Relaxed point defects in Sc2SiO5 (C2/c)

Each is one defect in a periodic cell, named by the atoms that it adds and removes. Nearby atoms may have rearranged, and its site needn't be the most stable one. Unless it was free, the lattice is the bulk crystal's, which may come from another functional.

One interstitial Cu atom (CuO60Sc24Si12, charge +3), loosely relaxed in r2SCAN:
97
Lattice="-5.1363 0 8.54 -6.8322 9.6384 -0.0018 -6.8322 -9.6384 -0.0018" pbc="T T T"
Sc -7.562 -1.766 0.04
Sc -7.576 5.056 -0.001
Sc -7.511 -8.055 0.135
O -3.015 -2.695 0.495
O -3.123 3.739 0.527
O -10.004 0.583 0.573
O -7.566 -3.837 0.927
O -7.552 9.076 0.933
O -7.67 2.233 1.031
O -9.417 -1.953 1.064
O -6.305 -6.628 1.157
O -2.521 1.319 1.21
O -9.28 4.545 1.226
O -6.477 6.334 1.181
Sc -9.586 -3.999 1.332
Sc -2.713 -0.745 1.29
O -6.745 -0.244 1.297
Sc -9.845 2.594 1.257
Si -10.297 -0.684 1.54
O -5.069 2.178 1.475
O -4.981 -4.222 1.595
Si -3.483 2.565 1.581
Si -10.245 5.828 1.603
O -11.856 -1.001 1.709
Cu -8.138 0.827 2.116
O -4.406 -0.994 2.546
O -11.275 -4.214 2.661
Si -5.966 -0.679 2.711
Si -12.778 2.565 2.672
Si -6.013 5.828 2.653
O -11.192 2.182 2.783
Sc -6.67 -4 2.924
Sc -13.549 -0.744 2.963
O -9.513 -0.252 2.95
O -13.741 1.318 3.038
Sc -6.422 2.592 2.996
O -6.977 4.544 3.027
O -9.951 -6.629 3.094
O -9.781 6.338 3.073
O -6.843 -1.953 3.178
O -8.594 2.232 3.212
O -8.688 -3.835 3.327
O -8.709 9.078 3.32
O -6.266 0.583 3.681
O -13.14 3.736 3.729
O -13.254 -2.697 3.76
Sc -8.746 -8.052 4.121
Sc -8.692 -1.763 4.214
Sc -8.679 5.062 4.255
Sc -10.131 8.129 4.331
Sc -10.13 -4.797 4.373
Sc -10.096 1.689 4.563
O -5.624 -3.753 4.82
O -12.43 -0.511 4.799
O -5.692 2.696 4.894
O -10.084 3.799 5.086
O -10.157 -9.026 5.176
O -10.155 -2.653 5.184
O -8.971 -6.243 5.357
O -5.122 -1.275 5.41
O -8.998 0.11 5.394
O -11.933 -4.529 5.518
O -9.087 6.685 5.455
Sc -12.134 -2.467 5.583
Sc -5.308 0.762 5.647
Sc -12.145 3.987 5.566
O -11.921 1.908 5.655
Si -6.004 -2.565 5.849
O -14.44 0.954 5.836
O -7.594 -2.255 5.912
Si -12.867 0.587 5.907
O -7.621 4.275 5.91
Si -12.882 -5.769 5.958
Si -8.512 -5.77 6.834
Si -15.388 -2.564 6.947
O -13.799 -2.256 6.883
Si -8.528 0.587 6.883
O -13.774 4.277 6.881
O -6.955 0.952 6.958
Sc -16.09 0.761 7.143
O -9.473 1.908 7.134
Sc -9.259 -2.467 7.21
Sc -9.248 3.985 7.227
O -9.461 -4.531 7.273
O -12.307 6.681 7.34
O -12.422 -6.244 7.434
O -16.272 -1.276 7.386
O -12.396 0.109 7.395
O -11.24 -9.027 7.615
O -11.238 -2.656 7.609
O -11.31 3.796 7.707
O -15.702 2.694 7.896
O -15.769 -3.755 7.974
O -8.968 -0.51 7.992
Sc -11.293 1.681 8.235
Sc -11.263 -4.802 8.42
Sc -11.266 8.125 8.464

One interstitial Cu atom (CuO60Sc24Si12, charge -1), loosely relaxed in r2SCAN:
97
Lattice="-5.1363 0 8.54 -6.8322 9.6384 -0.0018 -6.8322 -9.6384 -0.0018" pbc="T T T"
Sc -7.498 -8.054 0.09
Sc -7.54 -1.752 0.084
Sc -7.582 5.181 0.091
O -3.009 -2.708 0.53
O -9.884 0.531 0.506
O -3.233 3.759 0.602
O -7.576 9.185 0.824
O -7.589 -3.853 0.927
O -7.538 2.28 0.926
Cu -5.594 4.03 0.983
O -6.394 -6.617 1.148
O -6.401 -0.356 1.118
O -9.343 -1.906 1.237
O -2.456 1.339 1.247
Sc -2.687 -0.744 1.314
Sc -9.489 2.44 1.319
O -9.29 4.529 1.253
Sc -9.599 -3.953 1.38
O -6.743 6.711 1.394
O -5.014 -4.207 1.557
O -11.827 -0.901 1.568
Si -10.244 -0.597 1.605
O -4.978 2.012 1.592
Si -10.266 5.79 1.613
Si -3.442 2.544 1.657
O -4.35 -0.99 2.632
Si -5.936 -0.646 2.649
O -11.184 2.177 2.64
Si -12.764 2.54 2.629
Si -6.002 5.699 2.557
O -11.144 -3.994 2.779
Sc -6.654 -3.997 2.938
Sc -13.49 -0.925 2.871
Sc -6.68 2.598 2.913
O -13.699 1.269 3.023
O -9.842 -6.595 3.131
O -6.848 -1.921 3.098
O -9.751 -0.16 3.086
O -9.867 6.256 3.113
O -8.679 2.635 3.335
O -8.646 8.973 3.291
O -8.622 -3.831 3.394
O -6.958 4.628 3.425
O -6.3 0.576 3.642
O -13.11 3.718 3.696
O -13.061 -2.719 3.759
Sc -8.662 -8.055 4.13
Sc -8.703 -1.636 4.153
Sc -8.771 4.826 4.202
Sc -10.078 8.073 4.344
Sc -10.092 -4.752 4.418
Sc -10.08 1.651 4.361
O -5.662 -3.762 4.848
O -12.489 -0.544 4.752
O -5.669 2.698 4.847
O -10.113 -9.026 5.124
O -10.113 -2.589 5.218
O -10.162 3.755 5.195
O -8.943 -6.27 5.415
O -5.096 -1.273 5.381
O -9.003 0.177 5.423
O -9.059 6.586 5.448
Sc -12.142 -2.468 5.541
Sc -5.288 0.788 5.542
O -11.907 1.87 5.547
O -11.881 -4.537 5.608
Sc -12.144 3.945 5.634
Si -6.003 -2.536 5.846
Si -12.879 -5.785 5.916
O -7.585 -2.189 5.88
Si -12.837 0.577 5.857
O -14.409 0.972 5.855
O -7.625 4.217 5.952
Si -8.49 -5.791 6.9
Si -15.37 -2.599 6.915
O -13.78 -2.288 6.899
Si -8.527 0.635 6.904
O -6.947 0.993 6.91
O -13.772 4.293 6.94
Sc -9.25 -2.464 7.199
Sc -16.038 0.779 7.174
Sc -9.277 3.964 7.167
O -9.451 -4.533 7.271
O -16.257 -1.284 7.281
O -12.368 0.015 7.312
O -9.486 1.894 7.316
O -12.314 6.773 7.348
O -12.423 -6.26 7.409
O -11.202 -8.998 7.55
O -11.266 4.038 7.568
O -11.211 -2.673 7.653
O -15.73 -3.733 8.01
O -8.904 -0.521 7.989
O -15.661 2.686 7.971
Sc -11.29 -4.79 8.385
Sc -11.262 8.207 8.424
Sc -11.265 1.326 8.475

One interstitial Cu atom (CuO60Sc24Si12, charge +2, atomic moments summing to 0.9 μB), loosely relaxed in r2SCAN:
97
Lattice="-5.1363 0 8.54 -6.8322 9.6384 -0.0018 -6.8322 -9.6384 -0.0018" pbc="T T T"
Sc -7.552 -1.738 0.048
Sc -7.564 4.991 0.022
Sc -7.519 -8.051 0.128
O -3.038 -2.686 0.508
O -3.119 3.742 0.53
O -10.025 0.567 0.571
O -7.568 -3.83 0.925
O -7.566 9.072 0.919
O -7.684 2.291 0.974
O -9.409 -1.94 1.08
O -6.333 -6.617 1.156
O -2.529 1.32 1.219
O -9.299 4.555 1.231
O -6.472 6.319 1.167
Sc -9.581 -3.992 1.326
Sc -2.719 -0.744 1.298
O -6.635 -0.263 1.26
Sc -9.761 2.574 1.267
O -5.072 2.2 1.496
O -4.999 -4.206 1.599
Si -10.32 -0.687 1.557
Si -3.487 2.575 1.59
Si -10.259 5.832 1.611
O -11.883 -1.026 1.667
Cu -8.127 0.761 2.124
O -4.376 -1.026 2.585
Si -6 5.832 2.641
O -11.26 -4.205 2.654
Si -5.938 -0.687 2.695
Si -12.773 2.575 2.663
O -11.188 2.201 2.757
Sc -6.676 -3.992 2.929
Sc -13.541 -0.743 2.953
O -9.62 -0.263 2.99
O -13.731 1.32 3.031
Sc -6.497 2.573 2.988
O -6.96 4.554 3.021
O -9.927 -6.617 3.097
O -9.787 6.32 3.085
O -6.85 -1.939 3.17
O -8.689 -3.828 3.329
O -8.575 2.29 3.277
O -8.695 9.072 3.332
O -13.223 -2.686 3.744
O -6.233 0.566 3.682
O -13.141 3.741 3.724
Sc -8.74 -8.052 4.124
Sc -8.707 -1.736 4.205
Sc -8.692 4.995 4.231
Sc -10.127 -4.793 4.37
Sc -10.114 8.115 4.354
Sc -10.07 1.692 4.511
O -5.641 -3.754 4.822
O -12.449 -0.512 4.799
O -5.687 2.696 4.879
O -10.106 3.815 5.112
O -10.155 -9.023 5.175
O -10.156 -2.649 5.186
O -8.979 -6.239 5.369
O -5.111 -1.288 5.45
O -8.994 0.115 5.402
O -9.06 6.65 5.442
O -11.934 -4.525 5.512
Sc -12.137 -2.459 5.583
Sc -5.308 0.763 5.632
O -11.921 1.909 5.63
Sc -12.14 3.981 5.577
O -14.442 0.969 5.842
Si -12.878 -5.773 5.943
Si -6.014 -2.573 5.862
O -7.6 -2.249 5.908
Si -12.867 0.599 5.903
O -7.617 4.264 5.899
Si -8.517 -5.774 6.849
Si -15.382 -2.573 6.932
O -13.795 -2.25 6.886
Si -8.53 0.599 6.888
O -13.778 4.262 6.893
O -6.955 0.969 6.95
Sc -9.259 -2.46 7.21
Sc -16.089 0.763 7.16
O -9.476 1.909 7.158
Sc -9.254 3.98 7.216
O -9.461 -4.526 7.281
O -16.285 -1.288 7.345
O -12.417 -6.238 7.424
O -12.402 0.114 7.389
O -12.337 6.648 7.352
O -11.241 -9.023 7.617
O -11.24 -2.65 7.607
O -11.287 3.813 7.68
O -15.708 2.696 7.914
O -15.755 -3.754 7.972
O -8.949 -0.511 7.992
Sc -11.326 1.689 8.282
Sc -11.267 -4.795 8.422
Sc -11.284 8.114 8.439

One interstitial Cu atom (CuO120Sc48Si24, charge +1), loosely relaxed in r2SCAN:
193
Lattice="1.6959 9.6384 8.5418 -1.6959 9.6384 -8.5418 -13.6645 0 -0.0037" pbc="T T T"
O -11.745 10.178 -7.903
Cu -9.846 10.228 -7.894
O -2.457 9.029 -7.636
O -8.116 9.395 -7.415
O -4.225 10.964 -7.31
Sc -4.441 8.895 -7.221
O -13.616 8.606 -6.919
Si -12.05 8.958 -6.847
O -6.08 8.63 -5.884
Si -7.654 8.987 -5.9
Si -14.506 12.232 -5.887
O -12.924 11.871 -5.825
Sc -1.572 8.876 -5.588
Sc -8.385 12.093 -5.613
O -8.601 7.71 -5.549
O -1.775 10.951 -5.524
O -4.688 6.265 -5.429
O -11.577 9.435 -5.377
O -4.705 12.685 -5.431
O -3.551 9.033 -5.195
O -10.377 12.253 -5.195
O -8.027 10.161 -4.856
O -1.19 6.948 -4.817
O -1.206 13.387 -4.813
Sc -10.42 7.984 -4.384
Sc -3.596 11.222 -4.389
Sc -4.96 8.059 -4.159
Sc -4.946 14.49 -4.16
Sc -11.786 4.834 -4.136
Sc -11.783 11.275 -4.12
O -7.368 5.893 -3.724
O -14.213 9.102 -3.717
O -7.388 12.306 -3.733
O -4.993 3.858 -3.358
O -11.838 7.029 -3.354
O -5.02 10.254 -3.362
O -11.831 13.475 -3.36
O -3.846 6.6 -3.117
O -10.66 9.802 -3.123
O -3.846 13.016 -3.127
Sc -6.975 3.982 -2.965
O -13.596 5.111 -3.006
O -6.795 8.323 -3.043
O -13.617 11.537 -3.02
O -6.775 14.737 -3.044
Sc -13.828 7.181 -2.941
Sc -7.001 10.39 -2.944
Sc -13.822 13.611 -2.941
O -2.443 4.231 -2.689
O -9.304 7.416 -2.67
O -2.475 10.639 -2.672
Si -7.716 13.467 -2.651
O -9.289 13.858 -2.667
Si -0.872 3.834 -2.641
Si -7.728 7.05 -2.649
Si -0.898 10.261 -2.638
Si -10.189 3.836 -1.632
O -8.61 4.211 -1.607
Si -3.371 7.069 -1.636
O -1.796 7.439 -1.603
Si -10.206 10.261 -1.633
O -8.631 10.638 -1.6
Si -3.366 13.466 -1.642
O -1.791 13.837 -1.605
Si -10.197 16.694 -1.606
O -8.61 17.051 -1.554
Sc -4.046 4.025 -1.363
O -4.239 1.945 -1.318
Sc -10.945 7.184 -1.329
O -4.321 8.335 -1.259
Sc -4.113 10.402 -1.337
O -11.155 11.537 -1.276
Sc -10.942 13.609 -1.338
O -4.298 14.745 -1.263
Sc -4.087 16.817 -1.348
O -11.131 5.108 -1.246
O -7.243 6.594 -1.166
O -0.423 9.807 -1.153
O -7.23 13 -1.172
O -0.428 16.228 -1.152
O -0.424 3.38 -1.147
O -6.061 3.827 -0.897
O -12.927 7.029 -0.913
O -6.101 10.234 -0.921
O -12.922 13.462 -0.92
O -6.07 16.595 -0.924
O -10.541 2.678 -0.551
O -3.724 5.916 -0.554
O -10.572 9.111 -0.556
O -3.746 12.324 -0.558
O -10.567 15.527 -0.547
Sc -6.027 1.802 -0.246
Sc -12.978 4.853 -0.124
Sc -6.139 8.075 -0.117
Sc -12.977 11.27 -0.126
Sc -6.102 14.429 -0.129
Sc -12.999 17.697 -0.123
Sc -0.687 1.576 0.123
Sc -7.517 4.844 0.097
Sc -0.682 8.009 0.121
Sc -7.518 11.204 0.113
Sc -0.682 14.422 0.12
Sc -7.485 17.384 0.194
O -3.095 3.763 0.546
O -3.099 10.177 0.55
O -9.932 6.979 0.558
O -9.94 13.37 0.552
O -3.113 16.606 0.551
O -7.612 2.555 0.881
O -0.732 5.814 0.918
O -7.566 9.03 0.92
O -0.733 12.242 0.911
O -7.582 15.401 0.906
O -6.408 6.271 1.148
O -13.238 9.47 1.149
O -13.246 15.891 1.148
O -13.235 3.042 1.153
O -9.32 4.579 1.25
O -6.401 12.664 1.153
Sc -2.718 5.681 1.34
O -2.506 7.748 1.254
Sc -9.556 8.893 1.338
O -9.337 10.952 1.253
Sc -2.717 12.099 1.325
O -2.516 14.173 1.25
O -9.403 17.339 1.289
Sc -9.667 2.583 1.397
Sc -9.602 15.266 1.355
O -5.045 2.234 1.557
Si -3.458 2.605 1.617
O -11.85 5.415 1.606
Si -10.288 5.838 1.641
O -5.029 8.64 1.601
Si -3.453 9.022 1.627
O -11.861 11.835 1.6
Si -10.288 12.215 1.632
O -5.039 15.064 1.6
Si -3.461 15.446 1.626
Si -5.942 5.801 2.633
Si -12.77 9.015 2.637
Si -5.927 12.212 2.639
Si -12.787 15.441 2.639
O -4.367 5.427 2.662
O -11.192 8.642 2.675
O -4.351 11.851 2.669
O -11.211 15.058 2.687
Sc 0.16 5.672 2.938
Sc -6.668 8.876 2.943
Sc 0.167 12.094 2.935
Sc -6.679 15.274 2.949
O -6.893 4.523 2.99
O -0.046 7.74 3.02
O -6.868 10.945 3.036
O -0.054 14.159 3.011
O -9.815 6.274 3.13
O -2.985 9.479 3.113
O -9.814 12.677 3.116
O -1.826 5.822 3.354
O -8.653 9.038 3.365
O -1.82 12.247 3.355
O -8.664 15.425 3.362
O -6.307 6.949 3.718
O 0.536 10.171 3.717
O -6.291 13.371 3.713
Sc -1.882 8.003 4.14
Sc -1.872 14.442 4.129
Sc -8.703 4.814 4.172
Sc -8.698 11.214 4.152
Sc -10.075 8.064 4.393
Sc -3.23 11.275 4.382
O -12.484 5.895 4.819
O -5.657 9.101 4.842
O -12.481 12.32 4.822
O -3.31 7.044 5.181
O -10.127 10.254 5.198
O -8.955 6.616 5.438
O -2.125 9.805 5.403
O -8.969 13.009 5.429
O -11.899 8.323 5.531
O -5.058 11.556 5.513
Sc -5.291 7.171 5.604
Sc -12.126 10.394 5.594
Si 0.816 7.048 5.898
O -0.761 7.425 5.86
Si -6.003 10.281 5.891
O -7.582 10.642 5.888
Si -1.65 10.258 6.884
O -0.075 10.615 6.934
Sc -9.271 10.4 7.18
O -9.434 8.335 7.322
O -5.483 9.875 7.382
O -11.226 10.253 7.633
O -2.053 9.123 7.965

One interstitial Li atom (LiO120Sc48Si24, charge +1), loosely relaxed in r2SCAN:
193
Lattice="1.6959 9.6384 8.5418 -1.6959 9.6384 -8.5418 -13.6645 0 -0.0037" pbc="T T T"
Li -9.811 10.26 -7.99
O -11.638 10.198 -7.921
O -2.447 9.026 -7.627
O -8.233 9.388 -7.369
O -4.229 10.957 -7.306
Sc -4.438 8.888 -7.214
O -13.58 8.637 -6.931
Si -12.01 8.997 -6.877
O -6.093 8.644 -5.895
Si -7.677 8.982 -5.894
Si -14.506 12.229 -5.884
O -12.927 11.851 -5.831
Sc -1.56 8.878 -5.595
Sc -8.394 12.072 -5.619
O -8.579 7.691 -5.479
O -1.78 10.951 -5.519
O -4.698 6.263 -5.422
O -11.526 9.456 -5.4
O -4.721 12.668 -5.423
O -3.548 9.027 -5.194
O -10.381 12.263 -5.185
O -1.182 6.957 -4.817
O -8.034 10.155 -4.838
O -1.195 13.386 -4.81
Sc -10.416 7.989 -4.374
Sc -3.601 11.211 -4.384
Sc -4.965 8.06 -4.162
Sc -4.942 14.478 -4.161
Sc -11.79 4.841 -4.138
Sc -11.785 11.275 -4.119
O -7.373 5.872 -3.701
O -14.202 9.108 -3.717
O -7.398 12.297 -3.728
O -11.839 7.03 -3.353
O -5.022 10.242 -3.356
O -5.011 3.848 -3.34
O -11.832 13.473 -3.349
O -3.853 6.602 -3.114
O -10.675 9.801 -3.109
O -3.844 13.007 -3.121
O -13.607 5.111 -3.005
O -6.792 8.314 -3.031
O -13.617 11.538 -3.013
O -6.771 14.722 -3.047
Sc -6.995 3.96 -2.944
Sc -13.828 7.184 -2.937
Sc -7.006 10.385 -2.941
Sc -13.823 13.61 -2.933
O -2.458 4.227 -2.677
O -9.306 7.416 -2.655
O -2.475 10.633 -2.668
O -9.29 13.859 -2.661
Si -0.884 3.836 -2.633
Si -7.731 7.044 -2.643
Si -0.897 10.262 -2.635
Si -7.718 13.459 -2.647
Si -10.204 3.841 -1.626
O -8.621 4.206 -1.59
Si -3.375 7.066 -1.632
O -1.8 7.438 -1.599
Si -10.213 10.263 -1.622
O -8.635 10.633 -1.592
Si -3.367 13.459 -1.635
O -1.793 13.837 -1.597
Si -10.198 16.69 -1.609
O -8.606 17.023 -1.572
O -4.25 1.935 -1.304
Sc -4.065 4.014 -1.348
Sc -10.949 7.191 -1.323
Sc -4.111 10.395 -1.33
O -11.154 11.542 -1.26
Sc -10.943 13.612 -1.327
O -4.302 14.736 -1.254
Sc -4.078 16.805 -1.348
O -11.137 5.119 -1.244
O -7.249 6.597 -1.153
O -4.321 8.331 -1.244
O -7.234 12.997 -1.165
O -0.431 3.38 -1.142
O -0.426 9.809 -1.147
O -0.425 16.228 -1.147
O -6.082 3.812 -0.862
O -12.93 7.036 -0.91
O -6.101 10.235 -0.914
O -12.924 13.462 -0.907
O -6.061 16.597 -0.938
O -3.727 5.908 -0.553
O -3.745 12.318 -0.55
O -10.576 2.691 -0.544
O -10.577 9.114 -0.543
O -10.574 15.535 -0.539
Sc -6.054 1.769 -0.237
Sc -12.979 4.852 -0.123
Sc -6.141 8.084 -0.11
Sc -12.982 11.274 -0.118
Sc -6.105 14.422 -0.12
Sc -12.988 17.699 -0.12
Sc -0.686 1.573 0.131
Sc -7.522 4.87 0.099
Sc -0.685 8.012 0.124
Sc -7.52 11.201 0.12
Sc -0.684 14.425 0.128
Sc -7.469 17.396 0.159
O -3.105 3.756 0.556
O -9.925 6.977 0.561
O -3.102 10.175 0.562
O -9.935 13.383 0.564
O -3.11 16.598 0.554
O -7.656 2.418 0.892
O -0.731 5.817 0.919
O -7.571 9.035 0.928
O -0.741 12.239 0.923
O -7.572 15.412 0.905
O -6.401 6.281 1.149
O -13.243 3.043 1.16
O -9.311 4.57 1.245
O -13.24 9.472 1.154
O -6.404 12.662 1.164
O -13.248 15.9 1.155
Sc -2.717 5.678 1.34
O -2.509 7.747 1.266
Sc -9.561 8.896 1.344
O -9.341 10.959 1.262
Sc -2.724 12.095 1.339
O -2.519 14.167 1.26
O -9.354 17.378 1.26
Sc -9.668 2.57 1.389
Sc -9.591 15.29 1.354
O -5.055 2.216 1.553
Si -3.47 2.593 1.621
O -11.844 5.408 1.604
Si -10.28 5.83 1.64
O -5.034 8.645 1.614
Si -3.457 9.02 1.638
O -11.865 11.846 1.604
Si -10.291 12.226 1.639
O -5.04 15.056 1.608
Si -3.463 15.441 1.632
Si -5.941 5.795 2.63
Si -12.773 9.016 2.641
Si -12.787 15.444 2.644
O -4.365 5.424 2.664
O -11.196 8.638 2.679
O -4.358 11.844 2.691
Si -5.934 12.205 2.651
O -11.21 15.065 2.682
Sc 0.167 5.67 2.94
Sc 0.162 12.096 2.943
O -6.892 4.511 2.964
O -0.047 7.739 3.023
Sc -6.674 8.875 2.955
O -6.873 10.938 3.045
O -0.06 14.166 3.02
Sc -6.678 15.271 2.962
O -9.809 6.263 3.129
O -2.99 9.476 3.126
O -9.824 12.681 3.127
O -1.82 5.808 3.353
O -8.658 9.032 3.37
O -1.827 12.248 3.372
O -8.667 15.43 3.354
O -6.31 6.939 3.717
O 0.534 10.171 3.721
O -6.296 13.357 3.732
Sc -1.881 7.997 4.14
Sc -1.886 14.435 4.142
Sc -8.703 4.8 4.172
Sc -8.712 11.215 4.156
Sc -10.08 8.059 4.397
Sc -3.233 11.27 4.401
O -12.483 5.894 4.823
O -12.496 12.319 4.83
O -5.674 9.093 4.878
O -3.305 7.03 5.175
O -10.135 10.254 5.202
O -8.97 6.607 5.443
O -2.13 9.797 5.415
O -8.975 13.021 5.431
O -11.9 8.322 5.535
Sc -5.29 7.15 5.59
Sc -12.128 10.392 5.6
O -5.049 11.522 5.597
Si 0.818 7.047 5.903
O -0.759 7.423 5.863
Si -6.034 10.261 5.936
O -7.603 10.658 5.884
Si -1.657 10.251 6.897
O -0.08 10.605 6.947
Sc -9.265 10.403 7.201
O -9.422 8.339 7.323
O -5.612 9.855 7.457
O -11.226 10.248 7.64
O -2.07 9.116 7.976

One interstitial Na atom (NaO60Sc24Si12, charge +1), loosely relaxed in r2SCAN:
97
Lattice="-5.1363 0 8.54 -6.8322 9.6384 -0.0018 -6.8322 -9.6384 -0.0018" pbc="T T T"
Sc -7.51 -8.071 0.102
Sc -7.479 -1.729 0.082
Sc -7.52 4.82 0.068
O -3.069 3.735 0.532
O -3.089 -2.68 0.551
O -9.972 0.543 0.643
O -7.56 -3.839 0.913
O -7.61 2.48 0.923
O -7.574 9.034 0.89
O -6.38 -6.619 1.147
O -6.322 -0.275 1.109
O -6.438 6.251 1.128
O -9.347 -1.898 1.214
O -2.512 1.305 1.223
O -9.318 4.552 1.236
Sc -9.559 -3.986 1.319
Sc -2.709 -0.758 1.305
Sc -9.646 2.55 1.309
O -5.031 2.233 1.541
O -5.014 -4.224 1.612
O -11.923 -1.069 1.57
Si -10.369 -0.691 1.627
Si -3.446 2.58 1.601
Si -10.274 5.816 1.636
Na -8.111 0.495 2.153
O -11.218 -4.229 2.638
Si -5.856 -0.687 2.62
Si -12.779 2.581 2.646
Si -5.956 5.816 2.613
O -4.306 -1.076 2.671
O -11.192 2.238 2.711
Sc -6.674 -3.982 2.93
Sc -13.516 -0.757 2.939
Sc -6.576 2.555 2.94
O -6.889 -1.888 3.025
O -13.71 1.304 3.025
O -6.913 4.554 3.018
O -9.843 -6.614 3.098
O -9.913 -0.29 3.142
O -9.793 6.253 3.121
O -8.673 -3.832 3.343
O -8.614 2.473 3.327
O -8.653 9.033 3.351
O -6.244 0.546 3.608
O -13.135 -2.678 3.697
O -13.165 3.736 3.712
Sc -8.715 -8.069 4.144
Sc -8.752 -1.738 4.174
Sc -8.713 4.824 4.179
Sc -10.107 -4.82 4.368
Sc -10.078 1.647 4.434
Sc -10.053 8.06 4.402
O -5.649 -3.763 4.798
O -12.518 -0.55 4.836
O -5.657 2.67 4.831
O -10.134 -9.05 5.177
O -10.153 -2.666 5.196
O -10.133 3.793 5.154
O -8.993 -6.266 5.403
O -8.94 0.137 5.378
O -8.981 6.573 5.434
O -11.928 -4.547 5.488
O -5.094 -1.326 5.492
Sc -12.138 -2.482 5.581
Sc -5.289 0.738 5.582
O -11.922 1.88 5.561
Sc -12.134 3.951 5.579
Si -12.856 -5.813 5.908
Si -6.022 -2.611 5.869
O -7.604 -2.267 5.862
Si -12.874 0.601 5.914
O -14.447 0.992 5.872
O -7.602 4.195 5.875
Si -8.512 -5.814 6.883
Si -15.343 -2.612 6.921
O -13.76 -2.269 6.932
Si -8.492 0.6 6.871
O -6.919 0.991 6.915
O -13.767 4.196 6.909
Sc -9.23 -2.484 7.213
Sc -16.073 0.738 7.206
O -9.448 1.878 7.221
Sc -9.236 3.948 7.208
O -9.441 -4.549 7.305
O -16.269 -1.325 7.295
O -12.379 -6.263 7.389
O -12.423 0.136 7.405
O -12.38 6.57 7.354
O -11.228 -9.048 7.605
O -11.215 -2.664 7.603
O -11.234 3.794 7.63
O -15.72 -3.765 7.989
O -8.851 -0.549 7.952
O -15.704 2.666 7.958
Sc -11.261 -4.819 8.423
Sc -11.288 1.641 8.362
Sc -11.31 8.059 8.384

One interstitial Na atom (NaO60Sc24Si12, charge -1), loosely relaxed in r2SCAN:
97
Lattice="-5.1363 0 8.54 -6.8322 9.6384 -0.0018 -6.8322 -9.6384 -0.0018" pbc="T T T"
Sc -7.693 4.899 0.021
Sc -7.507 -8.058 0.105
Sc -7.525 -1.653 0.139
O -3.038 -2.709 0.53
O -9.933 0.518 0.56
O -3.079 3.748 0.561
O -7.541 -3.8 0.927
O -7.545 2.63 0.887
Na -5.168 4.442 0.899
O -7.56 9.054 0.933
O -6.413 -6.586 1.147
O -6.399 -0.157 1.154
O -2.505 1.288 1.21
O -6.487 6.271 1.209
O -9.353 -1.903 1.252
Sc -2.709 -0.781 1.336
Sc -9.531 2.434 1.333
O -9.375 4.515 1.275
Sc -9.469 -3.96 1.383
O -5.03 -4.167 1.595
O -11.868 -1.011 1.623
Si -10.294 -0.633 1.635
O -5.006 2.27 1.576
Si -3.402 2.56 1.615
Si -10.288 5.815 1.629
Si -5.933 -0.622 2.64
Si -12.775 2.604 2.633
O -11.247 -4.102 2.685
O -4.361 -1.002 2.657
O -11.206 2.211 2.656
Si -6.014 5.888 2.73
Sc -6.653 -3.956 2.945
Sc -13.517 -0.712 2.943
Sc -6.684 2.44 2.935
O -6.884 -1.882 3.019
O -13.721 1.343 3.038
O -9.796 -6.599 3.093
O -9.824 -0.174 3.115
O -6.843 4.53 3.062
O -9.804 6.286 3.102
O -8.652 2.576 3.326
O -8.649 -3.816 3.359
O -8.666 9.052 3.354
O -6.281 0.54 3.708
O -13.123 3.765 3.701
O -13.251 -2.632 3.79
Sc -8.722 -1.64 4.14
Sc -8.716 4.772 4.092
Sc -8.723 -8.065 4.16
Sc -10.101 -4.77 4.394
Sc -10.104 1.62 4.38
Sc -10.078 8.053 4.4
O -5.639 -3.739 4.835
O -12.469 -0.525 4.828
O -5.613 2.674 4.809
O -10.136 3.759 5.123
O -10.131 -9.059 5.2
O -10.144 -2.616 5.187
O -9.045 -6.283 5.418
O -8.986 0.162 5.425
O -11.926 -4.515 5.497
O -5.088 -1.307 5.484
O -9.03 6.542 5.46
Sc -5.28 0.758 5.607
O -11.911 1.887 5.568
Sc -12.117 3.97 5.603
Sc -12.127 -2.442 5.654
O -7.603 -2.221 5.847
O -7.576 4.176 5.808
Si -12.83 -5.81 5.871
Si -6.026 -2.569 5.88
Si -12.857 0.613 5.906
O -14.432 0.982 5.866
Si -8.555 -5.829 6.89
Si -15.377 -2.645 6.942
Si -8.517 0.613 6.91
O -6.942 0.994 6.932
O -13.819 4.208 6.87
O -13.794 -2.295 6.975
Sc -9.232 3.937 7.029
Sc -9.246 -2.467 7.182
Sc -16.067 0.728 7.203
O -9.466 -4.546 7.294
O -16.283 -1.347 7.325
O -9.462 1.888 7.299
O -12.382 -6.254 7.366
O -12.425 0.119 7.391
O -12.422 6.658 7.387
O -11.225 -9.053 7.626
O -11.225 -2.609 7.626
O -11.246 3.943 7.573
O -15.759 -3.803 8.015
O -8.872 -0.548 7.982
O -15.699 2.655 7.973
Sc -11.277 -4.786 8.412
Sc -11.301 1.574 8.407
Sc -11.285 8.087 8.432
